Relaxed structures: P-3m1 MgCl2(0001) on P63mc CdSe(10-10)

8 cells of MgCl2(0001) on 3 of CdSe(10-10), with [11-20] along [0001]; the film is strained by +3.7% and −2.5% in the plane and −0.2% along its normal. The learned potential PET-MAD placed the film on the substrate, for up to three pairs of terminations. DFT then relaxed up to 6 Å on each side of the interface, with the rest of the substrate held and the rest of the film rigid, and the same atoms of each slab alone.

The interface (36 Cd, 64 Cl, 32 Mg and 36 Se atoms), relaxed in r2SCAN+rVV10:
168
Lattice="0 7.0487 0 -12.9854 0 0 0 0 57.6" pbc="T T F"
Se -10.822 4.154 7
Se -6.494 4.154 7
Se -2.165 4.154 7
Cd -10.818 6.536 7.837
Cd -6.49 6.536 7.837
Cd -2.161 6.536 7.837
Cd -8.657 3.524 8.348
Cd -4.328 3.524 8.348
Cd 0 3.524 8.348
Se -8.656 0.805 8.468
Se -4.327 0.805 8.468
Se 0.001 0.805 8.468
Se -8.658 4.354 10.902
Se -4.329 4.354 10.902
Se -0.001 4.354 10.902
Cd -8.656 7.003 10.987
Cd -4.328 7.003 10.987
Cd 0.001 7.003 10.987
Se -10.821 0.87 12.18
Se -6.493 0.87 12.18
Se -2.164 0.87 12.18
Cd -10.821 3.523 12.18
Cd -6.493 3.523 12.18
Cd -2.164 3.523 12.18
Se -10.821 4.394 14.679
Se -6.493 4.394 14.679
Se -2.164 4.394 14.679
Cd -10.821 7.047 14.679
Cd -6.493 7.047 14.679
Cd -2.164 7.047 14.679
Se -8.657 0.87 15.928
Se -4.329 0.87 15.928
Se 0 0.87 15.928
Cd -8.657 3.523 15.928
Cd -4.329 3.523 15.928
Cd 0 3.523 15.928
Se -8.657 4.394 18.427
Se -4.329 4.394 18.427
Se 0 4.394 18.427
Cd -8.657 7.047 18.427
Cd -4.329 7.047 18.427
Cd 0 7.047 18.427
Se -10.821 0.87 19.677
Se -6.493 0.87 19.677
Se -2.164 0.87 19.677
Cd -10.821 3.523 19.677
Cd -6.493 3.523 19.677
Cd -2.164 3.523 19.677
Se -10.821 4.394 22.176
Se -6.493 4.394 22.176
Se -2.164 4.394 22.176
Cd -10.821 7.047 22.176
Cd -6.493 7.047 22.176
Cd -2.164 7.047 22.176
Se -8.655 0.848 23.416
Se 0 0.848 23.423
Se -4.331 0.851 23.422
Cd -8.656 3.501 23.389
Cd -4.329 3.503 23.391
Cd 0 3.501 23.39
Se -12.971 4.34 25.925
Se -8.655 4.324 25.925
Se -4.341 4.352 25.921
Cd -8.635 7.039 25.937
Cd -4.34 0.021 25.955
Cd -0.009 0.009 25.958
Cd -10.817 3.013 26.57
Cd -6.49 3.03 26.579
Cd -2.166 3.067 26.556
Se -10.802 0.587 27.264
Se -6.498 0.615 27.308
Se -2.177 0.652 27.275
Cl -4.865 1.458 30.423
Cl -8.165 3.212 30.379
Cl -11.407 4.97 30.448
Cl -4.891 4.977 30.39
Cl -8.189 6.728 30.414
Cl -11.44 1.475 30.526
Cl -1.642 3.211 30.455
Cl -1.626 6.715 30.523
Mg -7.059 1.445 31.733
Mg -7.067 4.976 31.75
Mg -10.317 3.22 31.834
Mg -3.819 3.216 31.795
Mg -10.312 6.74 31.812
Mg -3.811 6.735 31.796
Mg -0.578 1.447 31.878
Mg -0.567 4.967 31.863
Cl -5.995 3.214 33.12
Cl -5.982 6.735 33.122
Cl -9.191 1.457 33.155
Cl -2.746 1.456 33.19
Cl -12.475 3.224 33.227
Cl -9.206 4.972 33.16
Cl -2.761 4.964 33.187
Cl -12.445 6.725 33.221
Cl -11.309 1.446 36.258
Cl -4.816 1.446 36.258
Cl -8.062 3.208 36.258
Cl -1.569 3.208 36.258
Cl -11.309 4.971 36.258
Cl -4.816 4.971 36.258
Cl -8.062 6.733 36.258
Cl -1.569 6.733 36.258
Mg -6.976 1.447 37.618
Mg -0.483 1.447 37.618
Mg -10.222 3.209 37.618
Mg -3.729 3.209 37.618
Mg -6.976 4.971 37.618
Mg -0.483 4.971 37.618
Mg -10.222 6.733 37.618
Mg -3.729 6.733 37.618
Cl -9.137 1.446 38.979
Cl -2.644 1.446 38.979
Cl -12.383 3.208 38.979
Cl -5.891 3.208 38.979
Cl -9.137 4.971 38.979
Cl -2.644 4.971 38.979
Cl -12.383 6.733 38.979
Cl -5.891 6.733 38.979
Cl -11.309 1.446 42.093
Cl -4.816 1.446 42.093
Cl -8.062 3.208 42.093
Cl -1.569 3.208 42.093
Cl -11.309 4.971 42.093
Cl -4.816 4.971 42.093
Cl -8.062 6.733 42.093
Cl -1.569 6.733 42.093
Mg -6.976 1.447 43.453
Mg -0.483 1.447 43.453
Mg -10.222 3.209 43.453
Mg -3.729 3.209 43.453
Mg -6.976 4.971 43.453
Mg -0.483 4.971 43.453
Mg -10.222 6.733 43.453
Mg -3.729 6.733 43.453
Cl -9.137 1.446 44.813
Cl -2.644 1.446 44.813
Cl -12.383 3.208 44.813
Cl -5.891 3.208 44.813
Cl -9.137 4.971 44.813
Cl -2.644 4.971 44.813
Cl -12.383 6.733 44.813
Cl -5.891 6.733 44.813
Cl -11.246 1.445 47.899
Cl -4.754 1.445 47.899
Cl -8 3.207 47.899
Cl -1.507 3.207 47.899
Cl -11.246 4.969 47.899
Cl -4.754 4.969 47.899
Cl -8 6.731 47.899
Cl -1.507 6.731 47.899
Mg -6.914 1.447 49.258
Mg -0.421 1.447 49.258
Mg -10.161 3.209 49.258
Mg -3.668 3.209 49.258
Mg -6.914 4.971 49.258
Mg -0.421 4.971 49.258
Mg -10.161 6.733 49.258
Mg -3.668 6.733 49.258
Cl -9.072 1.447 50.629
Cl -2.579 1.447 50.629
Cl -12.318 3.209 50.629
Cl -5.826 3.209 50.629
Cl -9.072 4.971 50.629
Cl -2.579 4.971 50.629
Cl -12.318 6.733 50.629
Cl -5.826 6.733 50.629

The strained slab of P-3m1 MgCl2(0001) alone (64 Cl and 32 Mg atoms), relaxed in r2SCAN+rVV10:
96
Lattice="0 7.0487 0 -12.9854 0 0 0 0 33.6" pbc="T T F"
Cl -11.4 1.446 6.715
Cl -4.907 1.444 6.716
Cl -8.155 3.207 6.716
Cl -1.661 3.208 6.718
Cl -11.402 4.968 6.717
Cl -4.908 4.967 6.717
Cl -8.156 6.732 6.718
Cl -1.661 6.731 6.716
Mg -7.07 1.448 8.084
Mg -0.576 1.446 8.084
Mg -10.316 3.209 8.084
Mg -3.823 3.208 8.085
Mg -7.07 4.972 8.085
Mg -0.577 4.971 8.086
Mg -10.318 6.733 8.085
Mg -3.822 6.732 8.084
Cl -9.226 1.446 9.44
Cl -2.732 1.445 9.441
Cl -12.472 3.209 9.44
Cl -5.978 3.209 9.442
Cl -9.226 4.971 9.442
Cl -2.732 4.969 9.444
Cl -12.471 6.731 9.446
Cl -5.977 6.734 9.442
Cl -11.303 1.443 12.515
Cl -4.811 1.443 12.515
Cl -8.057 3.205 12.515
Cl -1.564 3.205 12.515
Cl -11.303 4.967 12.515
Cl -4.811 4.967 12.515
Cl -8.057 6.729 12.515
Cl -1.564 6.729 12.515
Mg -6.971 1.444 13.875
Mg -0.478 1.444 13.875
Mg -10.217 3.206 13.875
Mg -3.724 3.206 13.875
Mg -6.971 4.968 13.875
Mg -0.478 4.968 13.875
Mg -10.217 6.73 13.875
Mg -3.724 6.73 13.875
Cl -9.132 1.443 15.236
Cl -2.639 1.443 15.236
Cl -12.378 3.205 15.236
Cl -5.886 3.205 15.236
Cl -9.132 4.967 15.236
Cl -2.639 4.967 15.236
Cl -12.378 6.73 15.236
Cl -5.886 6.73 15.236
Cl -11.303 1.443 18.35
Cl -4.811 1.443 18.35
Cl -8.057 3.205 18.35
Cl -1.564 3.205 18.35
Cl -11.303 4.967 18.35
Cl -4.811 4.967 18.35
Cl -8.057 6.729 18.35
Cl -1.564 6.729 18.35
Mg -6.971 1.444 19.71
Mg -0.478 1.444 19.71
Mg -10.217 3.206 19.71
Mg -3.724 3.206 19.71
Mg -6.971 4.968 19.71
Mg -0.478 4.968 19.71
Mg -10.217 6.73 19.71
Mg -3.724 6.73 19.71
Cl -9.132 1.443 21.07
Cl -2.639 1.443 21.07
Cl -12.378 3.205 21.07
Cl -5.886 3.205 21.07
Cl -9.132 4.967 21.07
Cl -2.639 4.967 21.07
Cl -12.378 6.73 21.07
Cl -5.886 6.73 21.07
Cl -11.241 1.441 24.156
Cl -4.749 1.441 24.156
Cl -7.995 3.204 24.156
Cl -1.502 3.204 24.156
Cl -11.241 4.966 24.156
Cl -4.749 4.966 24.156
Cl -7.995 6.728 24.156
Cl -1.502 6.728 24.156
Mg -6.909 1.443 25.515
Mg -0.416 1.443 25.515
Mg -10.155 3.205 25.515
Mg -3.663 3.205 25.515
Mg -6.909 4.968 25.515
Mg -0.416 4.968 25.515
Mg -10.155 6.73 25.515
Mg -3.663 6.73 25.515
Cl -9.067 1.443 26.886
Cl -2.574 1.443 26.886
Cl -12.313 3.205 26.886
Cl -5.821 3.205 26.886
Cl -9.067 4.968 26.886
Cl -2.574 4.968 26.886
Cl -12.313 6.73 26.886
Cl -5.821 6.73 26.886
